Relaxed structures from a DFT study of interstitial Cu at the antiphase boundary on (110) in GaAs (F-43m); after sliding sideways from the ideal structure

They can include metastable forms, forms that only their symmetry keeps from distorting, and reference structures, such as a clean host or a free molecule. Many lattices were held, and may come from another functional. Learned potentials proposed many of the starting structures, and made any amorphous part.

A periodic cell with the fault and a point defect at one site (108 As, 1 Cu and 108 Ga atoms, charge +1), relaxed in r2SCAN:
217
Lattice="0 11.3437 0 -12.0318 0 0 0 0 36.1827" pbc="T T T"
Ga -10.061 3.047 0.916
Ga -6.021 2.992 0.944
Ga -2.023 3.001 0.936
As -8.024 4.413 0.939
As -4.023 4.418 0.938
As -0.031 4.438 0.943
Ga -9.999 8.65 0.943
Ga -6.008 8.665 0.945
Ga -2.023 8.654 0.94
As -12.025 10.04 0.872
As -8.012 10.085 0.938
As -4.009 10.089 0.934
Ga -0.064 0.101 2.819
Ga -8.003 0.142 2.942
Ga -4.024 0.155 2.93
As -10.009 1.58 2.944
Ga -8.005 5.843 2.922
Ga -4.007 5.825 2.939
Ga 0 5.846 2.944
As -6.017 1.581 2.966
As -2.02 1.579 2.957
As -10.017 7.246 2.967
As -6.004 7.257 2.969
As -2.009 7.258 2.973
As -7.946 4.47 4.947
As -0.02 10.025 4.923
Cu -11.229 0.956 4.989
Ga -5.978 3.003 4.975
Ga -1.984 3.01 4.978
Ga -9.951 3.128 4.991
As -12.02 4.449 4.956
As -3.985 4.429 4.951
Ga -9.999 8.665 4.976
Ga -6.024 8.681 4.979
Ga -2.094 8.673 4.987
As -8.024 10.106 4.956
As -4.043 10.127 4.956
As -9.93 1.533 6.996
As -5.991 1.509 6.957
As -1.993 1.503 6.963
As -10.021 7.166 6.952
As -6.01 7.175 6.954
As -2.011 7.173 6.957
Ga -7.96 0.016 7.07
Ga -4.001 0.042 7.07
Ga -0.003 0.011 7.138
Ga -8.01 5.719 7.073
Ga -4.011 5.707 7.06
Ga -0.003 5.724 7.064
Ga -8.024 4.221 8.965
Ga -4.022 4.219 8.96
Ga -0.03 4.238 8.965
Ga -12.005 9.839 9.006
Ga -7.999 9.881 8.973
Ga -4.002 9.893 8.964
As -10.052 2.794 9.102
As -6.023 2.759 9.064
As -2.017 2.764 9.067
As -9.996 8.415 9.061
As -5.997 8.425 9.064
As -2.003 8.429 9.062
Ga -10.028 1.237 11.048
Ga -6.015 1.24 11.037
Ga -2.01 1.239 11.037
Ga -10.02 6.904 11.044
Ga -6.009 6.91 11.04
Ga -2.006 6.913 11.043
As -8.014 5.5 11.06
As -4.007 5.499 11.055
As -0.001 5.507 11.062
As -8.021 11.174 11.056
As -4.012 11.172 11.057
As -0.002 11.173 11.059
As -10.025 2.681 13.036
As -6.014 2.678 13.03
As -2.004 2.678 13.03
As -10.026 8.352 13.031
As -6.016 8.352 13.031
As -2.008 8.353 13.033
Ga -8.018 4.094 13.064
Ga -4.009 4.095 13.061
Ga -0.001 4.095 13.064
Ga -8.021 9.768 13.062
Ga -4.013 9.769 13.064
Ga -0.001 9.764 13.065
Ga -6.016 1.258 15.047
Ga -2.006 1.257 15.047
Ga -10.027 6.928 15.047
Ga -6.017 6.929 15.046
Ga -2.007 6.928 15.048
Ga -10.026 1.256 15.05
As -8.022 5.514 15.054
As -4.012 5.513 15.053
As -0.001 5.514 15.054
As -8.021 11.185 15.054
As -4.011 11.186 15.055
As -0.001 11.185 15.053
As -10.028 2.676 17.053
As -6.018 2.676 17.052
As -2.007 2.676 17.051
Ga -8.023 4.092 17.055
Ga -4.013 4.092 17.054
Ga -0.002 4.092 17.055
As -10.028 8.347 17.051
As -6.017 8.347 17.051
As -2.007 8.347 17.052
Ga -8.022 9.764 17.054
Ga -4.012 9.764 17.054
Ga -0.002 9.763 17.054
As -8.023 5.511 19.048
As -4.013 5.511 19.048
As -0.002 5.512 19.048
As -8.023 11.183 19.048
As -4.013 11.183 19.048
As -0.002 11.183 19.047
Ga -10.028 1.255 19.064
Ga -6.018 1.255 19.063
Ga -2.008 1.255 19.062
Ga -10.028 6.927 19.063
Ga -6.018 6.927 19.063
Ga -2.008 6.927 19.063
Ga -8.024 4.091 21.045
Ga -4.013 4.091 21.045
Ga -0.003 4.091 21.045
Ga -8.024 9.763 21.045
Ga -4.013 9.763 21.045
Ga -0.003 9.763 21.044
As -10.029 2.676 21.072
As -6.019 2.676 21.071
As -2.008 2.676 21.071
As -10.029 8.348 21.071
As -6.019 8.348 21.071
As -2.008 8.348 21.071
As -8.025 5.497 23.044
As -4.014 5.497 23.044
As -0.004 5.497 23.044
As -8.025 11.168 23.044
As -4.014 11.168 23.044
As -0.003 11.169 23.042
Ga -10.03 1.234 23.07
Ga -6.019 1.233 23.069
Ga -2.009 1.234 23.069
Ga -10.03 6.905 23.069
Ga -6.02 6.906 23.069
Ga -2.009 6.905 23.069
As -10.03 2.757 25.034
As -6.02 2.757 25.034
As -2.009 2.757 25.033
As -10.03 8.429 25.033
As -6.02 8.429 25.034
As -2.009 8.429 25.033
Ga -8.025 4.211 25.138
Ga -4.015 4.211 25.138
Ga -0.004 4.211 25.139
Ga -8.025 9.883 25.139
Ga -4.014 9.883 25.138
Ga -0.004 9.883 25.136
Ga -8.025 0.043 27.027
Ga -4.014 0.043 27.025
Ga -0.004 0.044 27.023
Ga -8.025 5.715 27.025
Ga -4.015 5.715 27.025
Ga -0.004 5.715 27.026
As -10.03 1.497 27.136
As -6.02 1.497 27.135
As -2.009 1.497 27.134
As -10.03 7.168 27.134
As -6.02 7.169 27.135
As -2.009 7.168 27.134
Ga -10.029 3.021 29.097
Ga -6.019 3.021 29.095
Ga -2.009 3.021 29.095
As -8.024 4.43 29.123
As -4.014 4.43 29.123
As -0.003 4.43 29.125
Ga -10.029 8.692 29.095
Ga -6.019 8.692 29.096
Ga -2.009 8.692 29.094
As -8.025 10.101 29.125
As -4.014 10.101 29.123
As -0.003 10.101 29.119
Ga -8.024 0.163 31.121
Ga -4.014 0.163 31.119
Ga -0.003 0.164 31.112
As -10.029 1.579 31.1
As -6.019 1.578 31.096
As -2.008 1.579 31.097
Ga -8.023 5.835 31.119
Ga -4.014 5.836 31.119
Ga -0.002 5.836 31.12
As -10.028 7.251 31.098
As -6.019 7.252 31.1
As -2.008 7.25 31.097
Ga -10.028 3.001 33.105
Ga -6.018 2.996 33.102
Ga -2.008 3.001 33.101
As -8.021 4.413 33.119
As -4.014 4.413 33.119
As -0.002 4.415 33.122
Ga -10.027 8.672 33.103
Ga -6.02 8.671 33.107
Ga -2.011 8.673 33.101
As -8.025 10.09 33.124
As -4.015 10.088 33.12
As -0.003 10.085 33.109
Ga -8.019 0.163 35.118
Ga -4.013 0.161 35.112
Ga -0.004 0.171 35.088
As -10.028 1.581 35.127
As -6.016 1.58 35.12
As -2.01 1.582 35.117
Ga -8.021 5.829 35.11
Ga -4.018 5.829 35.111
Ga -0.006 5.841 35.108
As -10.024 7.246 35.116
As -2.015 7.248 35.114
As -6.019 7.25 35.122

A periodic cell with the fault and a point defect at one site (108 As, 1 Cu and 108 Ga atoms, charge +1), relaxed in r2SCAN:
217
Lattice="0 11.3437 0 -12.0318 0 0 0 0 36.1827" pbc="T T T"
Ga -10.027 2.997 0.966
Ga -6.016 2.997 0.966
Ga -2.006 2.998 0.966
As -8.022 4.412 0.953
As -4.011 4.412 0.952
As 0 4.412 0.952
Ga -10.027 8.669 0.966
Ga -6.016 8.669 0.966
Ga -2.006 8.669 0.966
As -8.022 10.084 0.953
As -4.011 10.085 0.953
As -0.001 10.084 0.953
Ga -8.022 0.161 2.948
Ga -4.011 0.161 2.948
Ga -0.001 0.161 2.948
Ga -8.022 5.832 2.948
Ga -4.011 5.832 2.948
Ga -0.001 5.832 2.948
As -10.027 1.576 2.975
As -6.017 1.576 2.975
As -2.006 1.576 2.975
As -10.027 7.247 2.975
As -6.016 7.247 2.975
As -2.006 7.247 2.975
As -8.022 4.426 4.948
As -4.011 4.426 4.948
As -0.001 4.426 4.948
As -8.022 10.098 4.948
As -4.011 10.098 4.948
As -0.001 10.098 4.948
Ga -10.027 3.017 4.972
Ga -6.016 3.017 4.972
Ga -2.006 3.017 4.972
Ga -10.027 8.689 4.972
Ga -6.016 8.689 4.972
Ga -2.006 8.689 4.972
As -10.027 1.493 6.937
As -6.016 1.493 6.938
As -2.006 1.493 6.938
As -10.027 7.165 6.938
As -6.016 7.165 6.937
As -2.006 7.165 6.937
Ga -8.021 0.039 7.042
Ga -4.011 0.04 7.042
Ga 0 0.04 7.041
Ga -8.021 5.712 7.041
Ga -4.011 5.711 7.042
Ga -0.001 5.712 7.042
Ga -8.021 4.208 8.929
Ga -4.011 4.208 8.93
Ga 0 4.208 8.93
Ga -8.021 9.879 8.929
Ga -4.011 9.879 8.929
Ga 0 9.878 8.928
As -10.027 2.754 9.038
As -6.016 2.753 9.039
As -2.006 2.754 9.039
As -10.027 8.425 9.039
As -6.016 8.425 9.039
As -2.006 8.424 9.038
Ga -10.026 1.23 10.996
Ga -6.016 1.229 10.998
Ga -2.006 1.231 10.998
As -8.021 5.493 11.029
As -4.011 5.492 11.029
As 0 5.493 11.03
Ga -10.027 6.901 10.999
Ga -6.016 6.902 10.999
Ga -2.006 6.901 10.998
As -8.022 11.165 11.028
As -4.011 11.165 11.027
As 0 11.166 11.025
As -10.025 2.674 12.999
As -6.014 2.671 13
As -2.004 2.672 13.003
Ga -8.017 4.087 13.022
Ga -4.01 4.088 13.025
Ga 0 4.088 13.025
As -10.027 8.344 13.003
As -6.016 8.347 13.002
As -2.007 8.346 13
Ga -8.022 9.761 13.024
Ga -4.012 9.762 13.023
Ga -0.001 9.759 13.017
Ga -10.021 1.253 15.001
Ga -6.015 1.257 15.008
Ga -2.012 1.257 15.011
As -8.014 5.508 15.023
As -4.013 5.51 15.025
As -0.002 5.513 15.025
Ga -10.02 6.917 15.002
Ga -6.013 6.931 15.008
Ga -2.01 6.925 15.004
As -8.018 11.182 15.027
As -4.012 11.182 15.026
As 0.001 11.186 15.019
Ga -12.004 9.695 16.949
As -10.035 2.706 16.999
As -6.016 2.674 17.026
As -2.015 2.684 17.023
Ga -8.009 4.102 17.022
Ga -4.019 4.103 17.025
Ga -0.02 4.11 17.025
As -9.993 8.323 17.029
As -6.005 8.345 17.028
As -2.01 8.34 17.026
Ga -8.004 9.767 17.019
Ga -4.008 9.772 17.021
Ga -9.977 1.285 18.964
Ga -6.012 1.264 19.033
Ga -2.035 1.271 19.026
As -8.011 5.517 19.028
As -4.012 5.511 19.035
As -0.004 5.521 19.031
Ga -6.009 6.944 19.046
Ga -2.012 6.931 19.038
As -8.011 11.18 19.029
As -4.02 11.18 19.03
As -0.04 11.156 18.963
Ga -10.024 6.924 19.051
Cu -11.299 0.754 21.042
Ga -7.907 4.136 21.037
Ga -3.991 4.103 21.04
Ga -0.005 4.132 21.042
Ga -0.036 9.68 21.039
Ga -8.033 9.78 21.042
Ga -4.034 9.785 21.04
As -5.976 2.655 21.068
As -1.985 2.668 21.067
As -9.982 2.76 21.082
As -10.024 8.338 21.069
As -2.052 8.333 21.069
As -6.029 8.356 21.068
As -4.012 5.494 23.049
Ga -6.011 1.239 23.09
Ga -2.033 1.25 23.096
As -8.011 5.499 23.056
As -0.006 5.506 23.057
Ga -10.024 6.9 23.074
Ga -6.009 6.92 23.076
Ga -2.013 6.909 23.087
As -0.032 11.148 23.12
As -8.011 11.164 23.06
As -4.017 11.164 23.055
Ga -9.975 1.264 23.166
As -6.003 8.426 25.05
As -10.033 2.792 25.079
As -6.014 2.755 25.051
As -2.015 2.766 25.054
As -9.993 8.405 25.051
As -2.005 8.422 25.052
Ga -8.004 4.222 25.164
Ga -4.019 4.223 25.16
Ga -0.022 4.231 25.162
Ga -12 9.821 25.241
Ga -8.003 9.884 25.168
Ga -4.005 9.889 25.163
Ga -8.014 0.042 27.056
Ga -4.009 0.041 27.055
Ga -12.028 0.059 27.069
Ga -8.012 5.713 27.061
Ga -4.014 5.714 27.056
Ga -0.002 5.718 27.061
As -10.019 1.5 27.162
As -6.012 1.498 27.156
As -2.007 1.5 27.152
As -10.02 7.16 27.162
As -6.012 7.173 27.157
As -2.008 7.168 27.16
Ga -10.023 3.021 29.135
Ga -6.012 3.017 29.129
Ga -2.002 3.018 29.129
As -12.029 4.427 29.147
As -8.016 4.426 29.149
As -4.007 4.426 29.145
Ga -10.023 8.691 29.128
Ga -6.014 8.693 29.128
Ga -2.007 8.692 29.129
As -8.02 10.102 29.147
As -4.01 10.102 29.147
As 0.001 10.099 29.149
As -10.025 1.576 31.123
As -6.014 1.576 31.12
As -2.004 1.576 31.119
Ga -4.009 5.832 31.15
As -10.025 7.248 31.119
As -6.014 7.248 31.118
As -2.004 7.248 31.119
Ga -12.031 0.161 31.154
Ga -8.02 0.161 31.152
Ga -4.009 0.161 31.152
Ga -8.019 5.833 31.151
Ga 0.001 5.833 31.151
Ga -10.026 2.999 33.136
Ga -6.015 2.998 33.134
Ga -2.005 2.998 33.133
As -8.02 4.413 33.142
As -4.01 4.413 33.141
As 0.001 4.413 33.142
Ga -10.025 8.669 33.134
Ga -6.015 8.669 33.133
Ga -2.005 8.669 33.134
As -8.02 10.084 33.142
As -4.01 10.084 33.142
As 0.001 10.084 33.143
Ga -8.021 0.161 35.141
Ga -4.01 0.161 35.141
Ga 0 0.162 35.142
As -10.026 1.577 35.139
As -6.016 1.578 35.138
As -2.005 1.578 35.138
Ga -8.021 5.833 35.142
Ga -4.011 5.833 35.141
Ga 0 5.834 35.141
As -10.026 7.249 35.139
As -6.016 7.249 35.138
As -2.005 7.249 35.139

A periodic cell with the fault and a point defect at one site (108 As, 1 Cu and 108 Ga atoms, charge +1), relaxed in r2SCAN:
217
Lattice="0 11.3437 0 -12.0318 0 0 0 0 36.1827" pbc="T T T"
Ga -10.028 2.998 0.95
Ga -6.016 2.998 0.948
Ga -2.007 2.998 0.948
As -8.022 4.413 0.939
As -4.012 4.414 0.941
As -0.001 4.413 0.939
Ga -10.027 8.671 0.946
Ga -6.017 8.671 0.949
Ga -2.006 8.671 0.949
As -8.022 10.086 0.94
As -4.012 10.085 0.94
As -0.001 10.086 0.94
Ga -8.022 0.161 2.932
Ga -4.012 0.16 2.932
Ga -0.001 0.161 2.932
Ga -8.021 5.834 2.928
Ga -4.011 5.835 2.932
Ga -0.001 5.834 2.928
As -10.027 1.576 2.966
As -6.016 1.576 2.963
As -2.007 1.575 2.963
As -10.027 7.248 2.959
As -6.017 7.249 2.964
As -2.005 7.249 2.964
As -8.021 4.427 4.931
As -4.012 4.429 4.936
As -0.002 4.427 4.931
Ga -10.028 8.692 4.948
As -8.023 10.101 4.939
As -4.012 10.097 4.937
As -0.001 10.101 4.939
Ga -10.028 3.02 4.956
Ga -6.015 3.019 4.953
Ga -2.008 3.019 4.953
Ga -6.018 8.69 4.957
Ga -2.005 8.691 4.957
As -10.027 1.503 6.932
As -6.013 1.498 6.925
As -2.009 1.498 6.925
As -10.027 7.161 6.914
As -6.014 7.166 6.93
As -2.008 7.166 6.93
Ga -8.02 0.049 7.027
Ga -4.011 0.043 7.023
Ga -0.002 0.049 7.026
Ga -8.019 5.713 7.019
Ga -4.011 5.711 7.028
Ga -0.003 5.713 7.019
Ga -8.007 4.204 8.902
Ga -4.01 4.216 8.919
Ga -0.015 4.205 8.903
Ga -8.011 9.897 8.92
Ga -4.01 9.897 8.922
Ga -0.01 9.897 8.92
As -6.009 2.749 9.032
As -2.012 2.749 9.032
As -10.027 2.758 9.048
As -10.026 8.449 8.993
As -6.012 8.437 9.027
As -2.008 8.437 9.027
Ga -10.025 1.206 10.993
Ga -6.012 1.228 10.991
Ga -2.007 1.228 10.991
As -7.943 5.521 11.005
As -4.01 5.491 11.037
As -0.078 5.522 11.005
Ga -10.026 7.009 10.975
Ga -5.944 6.992 11.034
Ga -2.077 6.993 11.034
As -8.013 11.158 11.03
As -4.01 11.161 11.034
As -0.005 11.158 11.03
Cu -10.028 4.627 11.782
As -5.983 2.644 13.013
As -2.036 2.644 13.013
As -10.024 8.361 13.024
Ga -12.026 9.783 13.049
Ga -8.023 9.783 13.049
As -10.025 2.596 13.052
Ga -7.935 4.077 13.099
Ga -4.009 4.108 13.057
Ga -0.084 4.077 13.1
As -6.011 8.372 13.052
As -2.006 8.372 13.052
Ga -4.009 9.796 13.063
Ga -10.024 6.926 15.035
Ga -6.01 1.262 15.061
Ga -2.008 1.262 15.06
As -8.011 5.515 15.066
As -4.009 5.51 15.058
As -0.006 5.516 15.066
Ga -6.006 6.935 15.058
Ga -2.012 6.935 15.058
As -8.012 11.183 15.059
As -4.009 11.188 15.069
As -0.006 11.183 15.059
Ga -10.025 1.227 15.15
As -10.025 8.339 17.047
As -10.025 2.696 17.09
As -6.013 2.677 17.063
As -2.006 2.677 17.062
Ga -8.009 4.1 17.075
Ga -4.009 4.095 17.066
Ga -0.01 4.1 17.074
As -6.012 8.345 17.064
As -2.006 8.346 17.064
Ga -8.019 9.757 17.064
Ga -4.01 9.765 17.069
Ga 0.001 9.758 17.064
Ga -10.026 1.25 19.091
Ga -6.015 1.252 19.077
Ga -2.004 1.252 19.077
As -8.019 5.514 19.064
As -4.009 5.51 19.06
As 0 5.514 19.064
Ga -10.025 6.928 19.072
Ga -6.013 6.927 19.081
Ga -2.006 6.928 19.081
As -12.03 11.179 19.055
As -8.021 11.179 19.055
As -4.009 11.182 19.06
As -10.025 2.674 21.09
As -6.015 2.672 21.082
As -2.004 2.672 21.082
Ga -8.019 4.088 21.062
Ga -4.01 4.087 21.059
Ga 0 4.089 21.062
As -10.026 8.346 21.079
As -6.014 8.347 21.085
As -2.005 8.347 21.085
Ga -8.02 9.76 21.059
Ga -4.01 9.763 21.062
Ga 0.001 9.76 21.059
Ga -10.027 1.229 23.09
Ga -6.016 1.231 23.086
Ga -2.005 1.23 23.085
As -8.021 5.494 23.057
As -4.011 5.492 23.055
As 0 5.494 23.057
Ga -10.027 6.903 23.083
Ga -6.015 6.902 23.086
Ga -2.006 6.902 23.086
As -8.021 11.165 23.055
As -4.011 11.166 23.057
As 0 11.165 23.055
As -10.028 2.754 25.047
As -6.017 2.754 25.045
As -2.007 2.754 25.045
As -10.028 8.425 25.043
As -6.017 8.425 25.045
As -2.007 8.425 25.045
Ga -8.022 4.208 25.155
Ga -4.012 4.208 25.154
Ga -0.001 4.208 25.155
Ga -8.022 9.879 25.154
Ga -4.012 9.879 25.155
Ga -0.002 9.879 25.154
Ga -8.023 0.04 27.041
Ga -4.012 0.04 27.041
Ga -0.002 0.04 27.041
Ga -8.023 5.712 27.041
Ga -4.012 5.712 27.041
Ga -0.002 5.712 27.041
As -10.028 1.493 27.147
As -6.017 1.494 27.146
As -2.007 1.494 27.146
As -10.028 7.166 27.145
As -6.017 7.166 27.147
As -2.007 7.165 27.147
Ga -10.028 3.018 29.111
Ga -6.017 3.018 29.11
Ga -2.007 3.018 29.11
As -8.023 4.427 29.135
As -4.012 4.427 29.135
As -0.001 4.427 29.135
Ga -10.028 8.69 29.109
Ga -6.017 8.69 29.111
Ga -2.007 8.69 29.111
As -8.023 10.099 29.135
As -4.012 10.099 29.135
As -0.002 10.099 29.135
Ga -8.021 0.162 31.134
Ga -4.011 0.162 31.134
Ga 0 0.162 31.134
As -10.026 1.577 31.108
As -6.016 1.577 31.107
As -2.005 1.577 31.107
Ga -8.021 5.833 31.134
Ga -4.01 5.833 31.134
Ga 0 5.833 31.134
As -10.026 7.249 31.107
As -6.016 7.249 31.108
As -2.005 7.248 31.108
Ga -10.027 2.999 33.117
Ga -6.017 2.999 33.116
Ga -2.006 2.999 33.116
As -8.022 4.414 33.129
As -4.011 4.414 33.13
As -0.001 4.414 33.13
Ga -10.027 8.67 33.115
Ga -6.017 8.67 33.117
Ga -2.006 8.67 33.117
As -8.022 10.085 33.13
As -4.011 10.085 33.13
As -0.001 10.085 33.13
Ga -8.021 0.163 35.123
Ga -4.011 0.162 35.123
Ga 0 0.163 35.123
As -10.026 1.579 35.127
As -6.016 1.579 35.126
As -2.005 1.579 35.126
Ga -8.021 5.834 35.123
Ga -4.011 5.834 35.124
Ga 0 5.834 35.123
As -10.027 7.25 35.125
As -6.016 7.25 35.127
As -2.005 7.25 35.127

A periodic cell with the fault and a point defect at one site (108 As, 1 Cu and 108 Ga atoms, charge +1), relaxed in r2SCAN:
217
Lattice="0 11.3437 0 -12.0318 0 0 0 0 36.1827" pbc="T T T"
Ga -10.026 3.001 0.936
Ga -6.016 2.998 0.942
Ga -2.004 3 0.941
As -8.02 4.415 0.936
As -4.011 4.414 0.936
As 0 4.417 0.936
Ga -10.025 8.674 0.943
Ga -6.015 8.675 0.942
Ga -2.009 8.675 0.939
As -8.021 10.09 0.938
As -4.012 10.092 0.934
As -0.001 10.088 0.939
Ga -8.015 0.162 2.931
Ga -4.011 0.162 2.927
Ga 0 0.17 2.925
Ga -8.014 5.839 2.922
Ga -4.015 5.834 2.925
Ga -0.005 5.844 2.921
As -10.023 1.578 2.955
As -6.014 1.58 2.962
As -2.007 1.58 2.962
As -10.023 7.249 2.958
As -6.013 7.257 2.959
As -2.012 7.252 2.953
Ga -2.019 3.031 4.944
Ga -10.041 3.07 4.903
As -8.016 4.441 4.933
As -4.02 4.44 4.937
As -0.021 4.45 4.933
As -12.02 10.053 4.907
As -8.01 10.104 4.941
As -4.009 10.106 4.936
Ga -6.018 3.02 4.954
Ga -9.991 8.669 4.962
Ga -6.008 8.688 4.96
Ga -2.024 8.676 4.953
Ga -0.071 0.022 6.927
As -10.012 1.523 6.87
As -6.022 1.507 6.931
As -2.038 1.512 6.918
As -10.018 7.159 6.937
As -6.009 7.178 6.941
As -2.011 7.17 6.929
Ga -8.019 0.043 7.035
Ga -4.032 0.042 7.03
Ga -8.009 5.716 7.028
Ga -4.011 5.707 7.041
Ga -0.003 5.721 7.034
Ga -7.916 4.246 8.942
Ga -3.986 4.215 8.94
Ga -0.006 4.241 8.936
Ga -0.04 9.79 8.939
Ga -8.036 9.902 8.942
Ga -4.044 9.913 8.938
Cu -11.101 0.693 9.03
As -1.982 2.743 9.043
As -9.988 2.83 9.042
As -10.025 8.411 9.044
As -6.032 8.435 9.048
As -2.058 8.422 9.038
As -5.976 2.737 9.053
Ga -6.002 1.24 11.039
Ga -2.021 1.244 11.034
As -4.007 5.499 11.04
As -0.002 5.501 11.045
Ga -10.023 6.898 11.023
Ga -6.008 6.92 11.025
Ga -2.003 6.912 11.032
As -8.009 5.499 11.05
As -0.026 11.136 11.107
As -7.997 11.156 11.064
As -4.01 11.163 11.051
Ga -9.964 1.249 11.156
As -6.01 2.679 13.031
As -2.011 2.68 13.029
As -9.993 8.325 13.03
As -5.998 8.342 13.033
As -2.003 8.343 13.033
As -10.031 2.716 13.078
Ga -8.001 4.107 13.064
Ga -4.011 4.106 13.055
Ga -0.024 4.112 13.06
Ga -12.001 9.706 13.124
Ga -7.998 9.758 13.075
Ga -4.002 9.77 13.064
Ga -2.006 1.257 15.048
Ga -10.018 1.251 15.071
Ga -6.009 1.26 15.051
As -12.03 5.514 15.06
As -8.01 5.51 15.063
As -4.007 5.508 15.058
Ga -10.017 6.918 15.058
Ga -6.006 6.929 15.054
Ga -2.006 6.926 15.057
As -12.027 11.185 15.064
As -8.013 11.183 15.059
As -4.007 11.183 15.057
As -10.022 2.675 17.065
As -6.011 2.67 17.058
As -2.001 2.67 17.054
Ga -12.03 4.089 17.06
Ga -8.014 4.088 17.064
Ga -4.006 4.087 17.06
As -10.023 8.345 17.055
As -6.011 8.346 17.057
As -2.004 8.346 17.058
Ga -12.029 9.76 17.067
Ga -8.017 9.761 17.063
Ga -4.008 9.764 17.061
Ga -10.023 1.251 19.076
Ga -6.013 1.25 19.072
Ga -2.003 1.251 19.07
As -12.03 5.508 19.052
As -8.018 5.509 19.054
As -4.008 5.507 19.052
Ga -10.024 6.923 19.07
Ga -6.012 6.924 19.07
Ga -2.003 6.923 19.07
As -12.029 11.18 19.057
As -8.018 11.179 19.055
As -4.008 11.18 19.054
As -10.025 2.673 21.079
As -6.014 2.672 21.077
As -2.004 2.672 21.076
Ga -12.031 4.088 21.052
Ga -8.019 4.088 21.053
Ga -4.009 4.087 21.052
As -10.025 8.343 21.077
As -6.014 8.343 21.077
As -2.004 8.343 21.077
Ga -12.03 9.758 21.055
Ga -8.02 9.758 21.054
Ga -4.009 9.759 21.053
As -8.02 5.493 23.05
As -4.01 5.492 23.049
As 0 5.492 23.049
As -4.01 11.164 23.05
Ga -10.026 1.229 23.079
Ga -6.015 1.229 23.077
Ga -2.005 1.23 23.077
Ga -10.026 6.901 23.077
Ga -6.015 6.901 23.077
Ga -2.005 6.901 23.077
As -8.021 11.164 23.05
As 0.001 11.164 23.05
As -10.027 2.753 25.039
As -6.016 2.753 25.039
As -2.005 2.753 25.039
As -10.026 8.425 25.039
As -6.016 8.425 25.039
As -2.005 8.425 25.039
Ga -8.021 4.207 25.146
Ga -4.011 4.207 25.146
Ga 0 4.207 25.146
Ga -8.021 9.879 25.147
Ga -4.01 9.879 25.146
Ga 0 9.878 25.146
Ga -8.021 0.04 27.034
Ga -4.011 0.04 27.033
Ga 0 0.039 27.034
Ga -8.021 5.712 27.034
Ga -4.011 5.711 27.033
Ga 0 5.712 27.033
As -10.026 1.493 27.14
As -6.016 1.493 27.14
As -2.005 1.493 27.14
As -10.026 7.165 27.14
As -6.016 7.165 27.14
As -2.005 7.165 27.14
Ga -10.028 3.018 29.102
Ga -6.017 3.018 29.103
Ga -2.006 3.018 29.103
As -8.022 4.426 29.129
As -4.012 4.426 29.129
As -0.001 4.426 29.129
Ga -10.027 8.689 29.103
Ga -6.017 8.69 29.103
Ga -2.006 8.689 29.103
As -8.022 10.098 29.129
As -4.012 10.098 29.129
As -0.001 10.098 29.129
Ga -8.023 0.161 31.126
Ga -4.013 0.161 31.126
Ga -0.002 0.161 31.127
As -10.029 1.576 31.102
As -6.018 1.577 31.103
As -2.007 1.577 31.103
Ga -8.023 5.833 31.126
Ga -4.013 5.833 31.126
Ga -0.002 5.834 31.126
As -10.028 7.248 31.103
As -6.018 7.248 31.103
As -2.008 7.248 31.102
Ga -10.028 3 33.107
Ga -6.018 3 33.109
Ga -2.007 3 33.108
As -8.023 4.415 33.125
As -4.012 4.414 33.125
As -0.001 4.415 33.125
Ga -10.028 8.67 33.109
Ga -6.017 8.67 33.109
Ga -2.007 8.67 33.108
As -8.023 10.085 33.125
As -4.012 10.086 33.125
As -0.002 10.085 33.126
Ga -8.022 0.164 35.116
Ga -4.011 0.166 35.115
Ga -0.001 0.164 35.117
As -10.027 1.58 35.119
As -6.017 1.58 35.121
As -2.005 1.581 35.122
Ga -8.022 5.836 35.117
Ga -4.012 5.835 35.117
Ga -0.001 5.836 35.116
As -10.027 7.252 35.124
As -6.016 7.252 35.123
As -2.007 7.252 35.122
